Crystal record: LaMo2Ga2C (P4/mmm)

This crystal was modelled from LaMo2Si2C (P4/mmm; itself a constructed crystal) by replacing Si by Ga.

Method
The geometry is from r2SCAN (500 eV cutoff) under symmetry constraints. Values from the hybrid HSE06 and PBEsol follow a separate relaxation.

Computing times, on virtual CPUs of a shared Intel Xeon server
Method | k-points | One run
r2SCAN | 9×9×7 | 70 s on 1 CPU
PBEsol | 9×9×7 | 70 s on 1 CPU
r2SCAN+SOC | 9×9×7 | 2.8 min on 1 CPU
HSE06 | 7×7×6 | 1.7 min on 4 CPUs
HSE12s | 7×7×6 | 1.9 min on 4 CPUs
PBEsol+DMFT (w2dynamics) | 10×10×8 | not given
One run is the wall time to compute the 6-atom cell from scratch, at fixed geometry with those k-points, plus any analysis of its bands, orbitals and charges, which differs between methods. DMFT's k-points and times are for primitive cells, which can have fewer atoms, and one run covers its bands and all the iterations of its loop.

The formation energy's elemental references include diamond-cubic C. HSE06 tends to make a metal's bands too wide and its moments too large, so a GGA is often nearer to measurement. The density of states is a broadened average over interpolated bands, and can be 20% or more from the value at the Fermi level itself.

Properties
Formation energy (eV/atom): r2SCAN gives −0.428, HSE06 gives −0.401, PBEsol gives −0.391
Volume per atom (Å³): r2SCAN gives 17.28, HSE06 gives 17.11, PBEsol gives 16.85
Bulk modulus (GPa): HSE06 gives 157, PBEsol gives 158
Density of states at E_F (states/eV per atom): r2SCAN gives 0.43, HSE06 gives 0.34, PBEsol gives 0.47
Shear modulus (GPa): HSE06 gives 109, PBEsol gives 99
Debye temperature from elasticity (K): HSE06 gives 479, PBEsol gives 455

It has no band gap in r2SCAN, and the states at the Fermi level are mainly Mo d. It has none in HSE06 or HSE12s either. Dynamical mean-field theory (PBEsol+DMFT in w2dynamics; U = 3.2 eV and J = 0.53 eV on Mo d; no 4f states) describes the paramagnet at 600 K. Such results depend on U and J. The paramagnet is a Fermi liquid. It has a mass enhancement of 1.2 and no large unscreened d moment.

Stability
At 0 K, r2SCAN finds no imaginary vibration at the zone centre, though the machine-learned potential PET-OMAD-S finds a vibration that is very soft or unstable.

Structure
data_LaMo2Ga2C
_symmetry_space_group_name_H-M 'P4/mmm'
_symmetry_Int_Tables_number 123
_cell_length_a 4.207
_cell_length_b 4.207
_cell_length_c 5.858
_cell_angle_alpha 90
_cell_angle_beta 90
_cell_angle_gamma 90
loop_
_atom_site_label
_atom_site_fract_x
_atom_site_fract_y
_atom_site_fract_z
C1 0 0 0.5
Ga1 0.5 0.5 0.2181
Mo1 0 0.5 0.5
La1 0 0 0